Relaxed structures from a DFT study of these cases:
- interstitial F in TiSi2 (Cmcm)
- F on Ti's site in TiSi2 (Cmcm)
- off-center F on Si's site in TiSi2 (Cmcm)

They can include metastable forms and reference structures, such as a clean host or a free molecule. Learned potentials proposed many of the starting structures, and made any amorphous part.

A periodic cell (FSi144Ti72), relaxed in r2SCAN:
217
Lattice="-10.5825 0 -10.6963 10.5825 0 -10.6963 10.5825 -13.5139 0" pbc="T T T"
Ti 1.758 -5.418 -18.777
Si 3.588 -3.414 -18.755
Si 1.76 -0.625 -18.779
Ti 7.046 -12.104 -18.722
Ti 10.567 -12.08 -18.725
Si 5.29 -10.128 -18.719
Si 8.814 -10.115 -18.721
Si 3.53 -7.578 -18.73
Si 7.058 -7.549 -18.72
Ti 5.312 -5.385 -18.727
Si -1.801 -0.758 -18.728
Si 8.786 -12.695 -16.936
Si 12.341 -12.701 -16.936
Si 7.051 -10.13 -16.936
Si 10.578 -10.12 -16.936
Ti 5.294 -8.156 -16.936
Ti 8.82 -8.142 -16.936
Si 3.539 -6.035 -16.936
Si 7.066 -5.972 -16.936
Si 1.958 -3.894 -16.936
Si -1.742 -3.4 -16.936
Si 5.318 -3.409 -16.936
F 1.696 -2.229 -16.936
Ti 3.659 -1.375 -16.936
Ti -0.167 -1.315 -16.936
Ti 3.527 -12.118 -15.151
Si 5.29 -10.128 -15.153
Si 8.814 -10.115 -15.151
Si 12.345 -10.11 -15.151
Si 7.058 -7.549 -15.152
Si 10.582 -7.541 -15.152
Ti 8.827 -5.365 -15.151
Si 7.072 -3.382 -15.151
Si -5.293 -0.79 -15.153
Ti 7.046 -12.104 -15.149
Ti 10.567 -12.08 -15.146
Ti 14.119 -12.084 -15.148
Si -0.008 -7.567 -15.148
Si 3.53 -7.578 -15.142
Ti -1.779 -5.385 -15.148
Ti 1.758 -5.418 -15.094
Ti 5.312 -5.385 -15.145
Si -0.043 -3.428 -15.118
Si 3.588 -3.414 -15.117
Si -1.801 -0.758 -15.144
Si 5.316 -0.775 -15.149
Si 1.76 -0.625 -15.093
Si 5.29 -12.73 -13.369
Si 8.812 -12.71 -13.363
Si 15.875 -12.718 -13.368
Si 3.528 -10.139 -13.371
Si 7.054 -10.135 -13.368
Si 10.577 -10.126 -13.369
Si 14.112 -10.127 -13.37
Ti 1.762 -8.154 -13.365
Ti 5.295 -8.153 -13.366
Ti 8.816 -8.143 -13.369
Ti 12.346 -8.147 -13.37
Si -0.021 -5.981 -13.356
Si 3.544 -5.981 -13.359
Si 7.061 -5.972 -13.368
Si 10.584 -5.969 -13.369
Si -1.77 -3.391 -13.371
Si 1.768 -3.387 -13.369
Si 5.313 -3.39 -13.358
Si 8.825 -3.384 -13.367
Ti -3.536 -1.398 -13.364
Ti 0 -1.395 -13.385
Ti 3.527 -1.398 -13.383
Ti 7.063 -1.397 -13.366
Si 12.344 -12.633 -13.337
Ti -0.008 -12.111 -11.595
Ti 3.532 -12.112 -11.594
Ti 7.053 -12.118 -11.586
Ti 10.575 -12.111 -11.58
Ti 14.115 -12.112 -11.581
Ti 17.635 -12.118 -11.589
Si -1.767 -10.126 -11.588
Si 1.762 -10.122 -11.592
Si 5.291 -10.127 -11.587
Si 8.815 -10.126 -11.587
Si 12.344 -10.122 -11.583
Si 15.874 -10.127 -11.589
Si -0.004 -7.554 -11.582
Si 3.529 -7.553 -11.583
Si 10.579 -7.554 -11.593
Si 14.111 -7.553 -11.593
Si -3.528 -7.547 -11.588
Si 7.054 -7.547 -11.587
Ti -5.287 -5.365 -11.59
Ti -1.768 -5.365 -11.584
Ti 1.764 -5.369 -11.581
Ti 5.295 -5.365 -11.585
Ti 8.815 -5.365 -11.591
Ti 12.346 -5.369 -11.595
Si -7.056 -3.377 -11.586
Si -3.524 -3.375 -11.591
Si 0.003 -3.376 -11.59
Si 3.527 -3.377 -11.59
Si 7.058 -3.375 -11.585
Si 10.585 -3.376 -11.585
Si -8.819 -0.775 -11.573
Si -5.295 -0.789 -11.582
Si -1.761 -0.787 -11.593
Si 1.763 -0.775 -11.603
Si 5.288 -0.789 -11.593
Si 8.821 -0.787 -11.583
Si 5.292 -12.718 -9.808
Si 8.816 -12.73 -9.804
Si 12.345 -12.73 -9.804
Si 15.873 -12.73 -9.806
Si 19.395 -12.71 -9.813
Si 1.762 -12.633 -9.839
Si -0.006 -10.126 -9.806
Si 3.53 -10.127 -9.806
Si 7.053 -10.137 -9.805
Si 10.58 -10.14 -9.803
Si 14.11 -10.139 -9.804
Si 17.637 -10.135 -9.807
Ti 8.813 -8.155 -9.808
Ti 12.344 -8.154 -9.811
Ti 15.878 -8.153 -9.809
Ti -1.767 -8.143 -9.806
Ti 1.763 -8.147 -9.806
Ti 5.292 -8.145 -9.806
Si -3.521 -5.972 -9.807
Si 0.001 -5.969 -9.807
Si 3.527 -5.968 -9.806
Si 7.05 -5.972 -9.807
Si 10.562 -5.981 -9.82
Si 14.127 -5.981 -9.817
Si -5.27 -3.39 -9.817
Si -1.757 -3.384 -9.809
Si 1.765 -3.384 -9.809
Si 5.291 -3.385 -9.805
Si 8.813 -3.391 -9.804
Si 12.351 -3.387 -9.806
Ti -7.056 -1.398 -9.792
Ti -3.52 -1.397 -9.809
Ti 0.002 -1.393 -9.809
Ti 3.527 -1.393 -9.809
Ti 7.046 -1.398 -9.811
Ti 10.582 -1.395 -9.791
Si 10.54 -3.428 -8.058
Ti 3.537 -12.084 -8.027
Ti 7.057 -12.111 -8.024
Ti 10.582 -12.12 -8.024
Ti 14.11 -12.118 -8.024
Si 1.762 -10.11 -8.024
Si 5.291 -10.119 -8.023
Si 8.816 -10.131 -8.021
Si 12.344 -10.136 -8.023
Si 10.575 -7.567 -8.027
Si 0 -7.541 -8.023
Si 3.528 -7.541 -8.023
Si 7.051 -7.548 -8.023
Ti -1.756 -5.365 -8.025
Ti 1.765 -5.362 -8.024
Ti 5.287 -5.365 -8.024
Ti 8.803 -5.385 -8.027
Si -3.511 -3.382 -8.024
Si 0.005 -3.374 -8.025
Si 3.526 -3.374 -8.024
Si 7.049 -3.382 -8.022
Si -5.266 -0.775 -8.026
Si -1.759 -0.791 -8.022
Si 1.765 -0.79 -8.023
Si 5.289 -0.79 -8.022
Si 5.307 -12.722 -6.24
Si 8.82 -12.73 -6.24
Si 12.346 -12.728 -6.24
Si 15.87 -12.729 -6.24
Si 3.528 -10.122 -6.24
Si 7.054 -10.135 -6.24
Si 10.579 -10.146 -6.24
Si 14.11 -10.145 -6.24
Ti 8.814 -8.159 -6.24
Ti 12.344 -8.171 -6.24
Ti 1.764 -8.138 -6.24
Ti 5.289 -8.144 -6.24
Si 0.003 -5.965 -6.24
Si 3.526 -5.966 -6.24
Si 7.046 -5.972 -6.24
Si 10.571 -5.999 -6.24
Si -1.751 -3.391 -6.24
Si 1.766 -3.385 -6.24
Si 5.288 -3.39 -6.24
Ti -3.514 -1.401 -6.24
Ti 0.002 -1.396 -6.24
Ti 3.53 -1.396 -6.24
Ti 7.053 -1.4 -6.24
Ti 7.057 -12.111 -4.455
Ti 10.582 -12.12 -4.455
Si 5.291 -10.119 -4.456
Si 8.816 -10.131 -4.458
Si 12.344 -10.136 -4.456
Si 3.528 -7.541 -4.456
Si 7.051 -7.548 -4.456
Ti 1.765 -5.362 -4.455
Ti 5.287 -5.365 -4.455
Si 0.005 -3.374 -4.454
Si 3.526 -3.374 -4.455
Si 7.049 -3.382 -4.457
Si -1.759 -0.791 -4.457
Si 1.765 -0.79 -4.456
Si 8.816 -12.73 -2.675
Si 12.345 -12.73 -2.675
Si 7.053 -10.137 -2.674
Si 10.58 -10.14 -2.676
Ti 8.813 -8.155 -2.671
Ti 5.292 -8.145 -2.673
Si 3.527 -5.968 -2.673
Si 7.05 -5.972 -2.672
Si 1.765 -3.384 -2.67
Si 5.291 -3.385 -2.674
Ti 0.002 -1.393 -2.67
Ti 3.527 -1.393 -2.67

A periodic cell (FSi144Ti71), relaxed in r2SCAN:
216
Lattice="-10.5825 0 -10.6963 10.5825 0 -10.6963 10.5825 -13.5139 0" pbc="T T T"
Ti 7.063 -12.132 -18.72
Ti 10.585 -12.12 -18.718
Si 8.821 -10.135 -18.718
Si 3.568 -7.577 -18.693
Si 7.064 -7.552 -18.721
Ti 5.263 -5.363 -18.717
Si 0.022 -3.398 -18.71
Si 3.544 -3.349 -18.702
Si -1.757 -0.81 -18.718
Si 1.764 -0.776 -18.716
F 1.856 -5.478 -18.59
Si 3.015 -5.686 -17.342
Si 8.821 -12.734 -16.936
Si 12.346 -12.723 -16.929
Si 7.062 -10.147 -16.932
Si 10.584 -10.142 -16.934
Ti 5.336 -8.19 -16.937
Ti 8.822 -8.153 -16.935
Si 7.015 -5.979 -16.935
Si 1.773 -3.358 -16.909
Si 5.298 -3.381 -16.926
Ti -0.001 -1.38 -16.927
Ti 3.532 -1.37 -16.921
Si 3.537 -7.364 -15.282
Ti 3.528 -12.132 -15.151
Si 5.288 -10.128 -15.155
Si -0.024 -7.521 -15.163
Ti 8.814 -5.363 -15.16
Si -3.526 -3.372 -15.154
Si -5.29 -0.783 -15.154
Ti 7.058 -12.125 -15.15
Ti 10.582 -12.118 -15.15
Ti 14.111 -12.118 -15.15
Si 8.821 -10.132 -15.149
Si 12.346 -10.127 -15.146
Si 7.06 -7.543 -15.145
Si 10.584 -7.546 -15.149
Ti -1.773 -5.37 -15.142
Ti 5.288 -5.357 -15.148
Ti 1.751 -5.342 -15.144
Si -0.005 -3.366 -15.142
Si 3.535 -3.356 -15.132
Si 7.053 -3.374 -15.15
Si -1.765 -0.79 -15.147
Si 1.763 -0.793 -15.144
Si 5.295 -0.791 -15.146
Si 5.29 -12.722 -13.37
Si 8.818 -12.722 -13.368
Si 12.346 -12.72 -13.368
Si 15.876 -12.724 -13.368
Si 3.527 -10.13 -13.387
Si 7.052 -10.137 -13.372
Si 10.584 -10.137 -13.363
Si 14.109 -10.14 -13.364
Ti 1.773 -8.136 -13.404
Ti 5.281 -8.143 -13.383
Ti 8.82 -8.15 -13.368
Ti 12.346 -8.145 -13.356
Si -0.01 -5.971 -13.368
Si 3.529 -5.978 -13.385
Si 7.051 -5.95 -13.372
Si 10.577 -5.97 -13.373
Si -1.767 -3.381 -13.366
Si 1.762 -3.365 -13.366
Si 5.295 -3.382 -13.367
Si 8.824 -3.385 -13.365
Ti -3.529 -1.393 -13.368
Ti -0.005 -1.385 -13.36
Ti 3.531 -1.381 -13.358
Ti 7.059 -1.393 -13.366
Ti 0.003 -12.12 -11.589
Ti 3.527 -12.116 -11.59
Ti 7.051 -12.121 -11.589
Ti 10.58 -12.123 -11.587
Ti 14.112 -12.125 -11.588
Ti 17.644 -12.127 -11.588
Si -1.758 -10.135 -11.591
Si 1.766 -10.123 -11.599
Si 5.287 -10.127 -11.597
Si 8.816 -10.131 -11.588
Si 12.347 -10.126 -11.573
Si 15.877 -10.135 -11.587
Si -3.524 -7.545 -11.59
Si 0.008 -7.549 -11.595
Si 3.524 -7.544 -11.598
Si 7.045 -7.545 -11.599
Si 10.569 -7.498 -11.561
Si 14.13 -7.519 -11.577
Ti -5.291 -5.375 -11.591
Ti -1.767 -5.364 -11.581
Ti 1.766 -5.357 -11.597
Ti 5.287 -5.361 -11.586
Ti 8.82 -5.371 -11.587
Ti 12.352 -5.363 -11.596
Si -7.058 -3.371 -11.585
Si -3.534 -3.374 -11.584
Si -0.002 -3.371 -11.584
Si 3.529 -3.367 -11.584
Si 7.062 -3.374 -11.581
Si 10.591 -3.369 -11.585
Si -8.818 -0.804 -11.59
Si -5.293 -0.79 -11.59
Si -1.767 -0.784 -11.585
Si 1.763 -0.782 -11.583
Si 5.295 -0.787 -11.584
Si 8.824 -0.793 -11.588
Si 1.765 -12.728 -9.811
Si 5.288 -12.731 -9.804
Si 8.816 -12.722 -9.805
Si 12.346 -12.719 -9.804
Si 15.877 -12.724 -9.804
Si 19.407 -12.735 -9.803
Si 0.004 -10.142 -9.808
Si 3.526 -10.141 -9.809
Si 7.049 -10.141 -9.81
Si 10.575 -10.14 -9.8
Si 14.119 -10.146 -9.798
Si 17.645 -10.147 -9.809
Ti -1.756 -8.154 -9.809
Ti 5.285 -8.151 -9.808
Ti 8.794 -8.165 -9.804
Ti 12.352 -8.172 -9.823
Ti 15.902 -8.173 -9.801
Ti 1.765 -8.149 -9.808
Si -3.54 -5.974 -9.803
Si -0.001 -5.971 -9.807
Si 3.525 -5.971 -9.808
Si 7.061 -5.978 -9.808
Si 14.042 -5.967 -9.767
Si 10.67 -5.907 -9.753
Si -5.291 -3.388 -9.8
Si -1.768 -3.382 -9.801
Si 1.763 -3.381 -9.804
Si 5.293 -3.381 -9.803
Si 8.824 -3.382 -9.798
Si 12.351 -3.44 -9.772
Ti -7.058 -1.385 -9.81
Ti -3.527 -1.391 -9.806
Ti -0.002 -1.393 -9.803
Ti 3.528 -1.392 -9.802
Ti 7.056 -1.391 -9.805
Ti 10.588 -1.391 -9.807
Ti 3.527 -12.119 -8.022
Ti 7.051 -12.125 -8.022
Ti 10.579 -12.133 -8.024
Ti 14.112 -12.135 -8.023
Si 15.884 -10.151 -8.022
Si 1.764 -10.132 -8.023
Si 5.29 -10.133 -8.023
Si 8.811 -10.141 -8.025
Si 12.347 -10.137 -8.023
Si 7.05 -7.551 -8.023
Si 0 -7.543 -8.022
Si 3.527 -7.543 -8.023
Si 10.573 -7.527 -8.032
Ti -1.777 -5.362 -8.018
Ti 1.763 -5.363 -8.022
Ti 5.296 -5.362 -8.024
Ti 8.827 -5.363 -8.02
Si -3.538 -3.372 -8.019
Si -0.004 -3.374 -8.021
Si 3.529 -3.373 -8.022
Si 7.064 -3.372 -8.02
Si -5.294 -0.803 -8.021
Si -1.766 -0.786 -8.022
Si 1.763 -0.785 -8.022
Si 5.294 -0.786 -8.021
Si 10.618 -5.948 -6.262
Si 5.292 -12.73 -6.238
Si 8.818 -12.724 -6.239
Si 12.347 -12.718 -6.24
Si 15.876 -12.719 -6.239
Si 3.526 -10.142 -6.238
Si 7.051 -10.143 -6.236
Si 10.572 -10.145 -6.248
Si 14.119 -10.142 -6.245
Ti 1.763 -8.15 -6.239
Ti 5.286 -8.154 -6.239
Ti 8.793 -8.168 -6.243
Ti 12.327 -8.183 -6.224
Si -0.003 -5.971 -6.239
Si 3.526 -5.971 -6.239
Si 7.06 -5.977 -6.238
Si -1.766 -3.38 -6.239
Si 1.763 -3.382 -6.239
Si 5.292 -3.381 -6.24
Si 8.818 -3.381 -6.238
Ti -3.523 -1.387 -6.235
Ti 0 -1.393 -6.24
Ti 3.528 -1.393 -6.24
Ti 7.053 -1.39 -6.236
Ti 7.055 -12.125 -4.454
Ti 10.584 -12.124 -4.456
Si 5.29 -10.134 -4.453
Si 8.817 -10.134 -4.456
Si 12.352 -10.125 -4.472
Si 3.525 -7.548 -4.455
Si 7.052 -7.547 -4.453
Ti 1.763 -5.361 -4.452
Ti 5.291 -5.364 -4.462
Si -0.001 -3.372 -4.458
Si 3.528 -3.372 -4.458
Si -1.763 -0.787 -4.457
Si 1.764 -0.783 -4.459
Si 8.822 -12.726 -2.673
Si 12.347 -12.726 -2.671
Si 7.057 -10.145 -2.673
Si 10.588 -10.137 -2.682
Ti 5.295 -8.156 -2.676
Ti 8.817 -8.155 -2.671
Si 3.535 -5.974 -2.678
Si 7.052 -5.963 -2.672
Si 1.765 -3.377 -2.669
Si 5.287 -3.384 -2.67
Ti 0 -1.391 -2.679
Ti 3.529 -1.39 -2.679

A periodic cell (FSi143Ti72), relaxed in r2SCAN:
216
Lattice="-10.5825 0 -10.6963 10.5825 0 -10.6963 10.5825 -13.5139 0" pbc="T T T"
Si 7.06 -10.138 -20.497
Si 1.763 -3.352 -20.472
Ti 7.043 -12.119 -18.719
Ti 10.651 -12.122 -18.719
Si 5.291 -10.128 -18.719
Si 8.824 -10.142 -18.719
Si 3.531 -7.538 -18.719
Si 7.06 -7.542 -18.719
Ti 1.77 -5.386 -18.719
Ti 5.288 -5.355 -18.719
Si 3.501 -3.311 -18.719
Si -1.866 -0.83 -18.719
F 0.837 -0.713 -18.719
Si 8.827 -12.741 -16.964
Si 10.598 -10.15 -16.95
Si 1.763 -3.352 -16.965
Si 12.451 -12.718 -16.923
Si 7.06 -10.138 -16.94
Ti 8.824 -8.151 -16.939
Ti 5.295 -8.148 -16.938
Si 3.529 -5.957 -16.936
Si 7.054 -5.964 -16.938
Si 5.285 -3.37 -16.934
Ti -0.033 -1.421 -16.944
Ti 3.557 -1.38 -16.875
Ti 3.527 -12.119 -15.157
Ti 7.064 -12.124 -15.164
Ti 10.606 -12.122 -15.174
Si 1.765 -10.129 -15.154
Si 5.295 -10.13 -15.158
Si 8.83 -10.136 -15.164
Si 12.356 -10.13 -15.153
Si 0.001 -7.546 -15.154
Si 3.529 -7.54 -15.158
Si 7.06 -7.543 -15.158
Si 10.588 -7.547 -15.154
Ti 1.762 -5.363 -15.158
Ti 5.293 -5.364 -15.153
Ti 8.82 -5.363 -15.154
Si 0 -3.376 -15.165
Si 3.526 -3.369 -15.158
Si 7.056 -3.372 -15.155
Si -5.301 -0.792 -15.152
Si -1.771 -0.788 -15.163
Si 1.767 -0.764 -15.177
Ti 14.131 -12.105 -15.116
Ti -1.766 -5.373 -15.149
Si 5.304 -0.794 -15.14
Si 5.305 -12.726 -13.381
Si 8.831 -12.726 -13.382
Si 12.348 -12.727 -13.363
Si 15.887 -12.726 -13.36
Si 0.006 -10.144 -13.36
Si 3.533 -10.133 -13.377
Si 7.063 -10.142 -13.38
Si 10.589 -10.144 -13.38
Si 14.115 -10.133 -13.364
Ti 8.822 -8.153 -13.376
Ti 1.765 -8.147 -13.375
Ti 5.297 -8.147 -13.379
Ti 12.348 -8.147 -13.366
Si 0.002 -5.97 -13.371
Si 3.526 -5.968 -13.373
Si 7.056 -5.969 -13.373
Si 10.584 -5.97 -13.37
Si -1.764 -3.387 -13.373
Si 1.761 -3.382 -13.379
Si 5.288 -3.385 -13.373
Si 8.819 -3.387 -13.368
Ti -3.525 -1.396 -13.377
Ti 0.001 -1.395 -13.39
Ti 3.523 -1.393 -13.372
Ti 7.058 -1.396 -13.364
Ti 0.023 -12.122 -11.567
Ti 3.549 -12.105 -11.625
Ti 7.065 -12.117 -11.597
Ti 10.585 -12.119 -11.589
Ti 14.11 -12.119 -11.584
Ti 17.647 -12.124 -11.577
Si -1.752 -10.136 -11.577
Si 1.774 -10.13 -11.588
Si 5.301 -10.125 -11.595
Si 8.824 -10.129 -11.593
Si 12.347 -10.129 -11.587
Si 15.878 -10.13 -11.583
Si -3.523 -7.543 -11.583
Si 0.005 -7.547 -11.587
Si 3.529 -7.548 -11.593
Si 7.058 -7.548 -11.593
Si 10.584 -7.546 -11.587
Si 14.112 -7.54 -11.583
Ti -5.289 -5.364 -11.588
Ti -1.763 -5.363 -11.587
Ti 1.763 -5.363 -11.588
Ti 5.289 -5.368 -11.591
Ti 8.816 -5.373 -11.592
Ti 12.345 -5.363 -11.583
Si -7.057 -3.369 -11.583
Si -3.527 -3.372 -11.586
Si 0 -3.372 -11.594
Si 3.522 -3.374 -11.592
Si 7.047 -3.383 -11.593
Si 10.582 -3.376 -11.576
Si -8.816 -0.764 -11.563
Si -5.279 -0.794 -11.6
Si -1.761 -0.784 -11.593
Si 1.759 -0.785 -11.587
Si 5.282 -0.792 -11.589
Si 8.812 -0.788 -11.578
Ti -7.026 -1.38 -9.866
Si 1.868 -12.718 -9.817
Si 5.305 -12.727 -9.817
Si 8.82 -12.725 -9.807
Si 12.345 -12.726 -9.804
Si 15.868 -12.729 -9.805
Si 19.41 -12.741 -9.776
Si 0.016 -10.15 -9.79
Si 3.536 -10.143 -9.812
Si 7.059 -10.14 -9.807
Si 10.583 -10.139 -9.806
Si 14.111 -10.137 -9.804
Ti -1.759 -8.151 -9.802
Ti 8.819 -8.153 -9.806
Ti 12.348 -8.153 -9.804
Ti 1.769 -8.145 -9.808
Ti 5.295 -8.147 -9.809
Ti 15.877 -8.148 -9.803
Si -3.529 -5.964 -9.803
Si 0 -5.97 -9.805
Si 3.526 -5.974 -9.807
Si 7.051 -5.975 -9.809
Si 10.582 -5.967 -9.804
Si 14.111 -5.957 -9.805
Si -5.297 -3.37 -9.807
Si -1.767 -3.38 -9.805
Si 1.759 -3.384 -9.807
Si 5.282 -3.392 -9.807
Si 8.81 -3.39 -9.813
Ti -3.532 -1.391 -9.8
Ti -0.004 -1.394 -9.806
Ti 3.522 -1.397 -9.805
Ti 7.026 -1.406 -9.819
Ti 10.549 -1.421 -9.797
Ti 3.553 -12.098 -8.022
Ti 7.05 -12.115 -8.022
Ti 10.58 -12.118 -8.022
Ti 14.108 -12.119 -8.022
Si 1.78 -10.131 -8.022
Si 5.299 -10.123 -8.022
Si 8.821 -10.128 -8.022
Si 12.347 -10.128 -8.022
Si 7.055 -7.55 -8.022
Si 0.005 -7.547 -8.022
Si 3.53 -7.55 -8.022
Si 10.582 -7.547 -8.022
Ti -1.764 -5.362 -8.022
Ti 1.763 -5.363 -8.022
Ti 5.287 -5.37 -8.022
Ti 8.808 -5.38 -8.022
Si -3.532 -3.371 -8.022
Si -0.004 -3.373 -8.022
Si 3.522 -3.377 -8.022
Si 7.043 -3.381 -8.022
Si 10.563 -3.439 -8.022
Si -5.354 -0.778 -8.022
Si -1.769 -0.783 -8.022
Si 1.758 -0.786 -8.022
Si 5.275 -0.787 -8.022
Si 5.305 -12.727 -6.227
Si 8.82 -12.725 -6.238
Si 12.345 -12.726 -6.241
Si 15.868 -12.729 -6.239
Si 3.536 -10.143 -6.233
Si 7.059 -10.14 -6.237
Si 10.583 -10.139 -6.239
Si 14.111 -10.137 -6.241
Ti 8.819 -8.153 -6.238
Ti 12.348 -8.153 -6.241
Ti 1.769 -8.145 -6.237
Ti 5.295 -8.147 -6.235
Si 0 -5.97 -6.239
Si 3.526 -5.974 -6.238
Si 7.051 -5.975 -6.236
Si 10.582 -5.967 -6.241
Si -1.767 -3.38 -6.239
Si 1.759 -3.384 -6.238
Si 5.282 -3.392 -6.238
Si 8.81 -3.39 -6.232
Ti -3.532 -1.391 -6.244
Ti -0.004 -1.394 -6.238
Ti 3.522 -1.397 -6.239
Ti 7.026 -1.406 -6.226
Ti 10.585 -12.119 -4.455
Si 8.824 -10.129 -4.452
Si 3.529 -7.548 -4.452
Si 7.058 -7.548 -4.452
Ti 1.763 -5.363 -4.456
Ti 5.289 -5.368 -4.454
Si 0 -3.372 -4.45
Si 3.522 -3.374 -4.452
Si 7.047 -3.383 -4.452
Si -1.761 -0.784 -4.451
Si 1.759 -0.785 -4.457
Ti 7.065 -12.117 -4.447
Si 5.301 -10.125 -4.449
Si 8.831 -12.726 -2.662
Si 12.348 -12.727 -2.681
Si 7.063 -10.142 -2.665
Ti 8.822 -8.153 -2.669
Ti 5.297 -8.147 -2.666
Si 3.526 -5.968 -2.671
Si 7.056 -5.969 -2.671
Si 1.761 -3.382 -2.665
Si 5.288 -3.385 -2.672
Ti 0.001 -1.395 -2.654
Ti 3.523 -1.393 -2.673
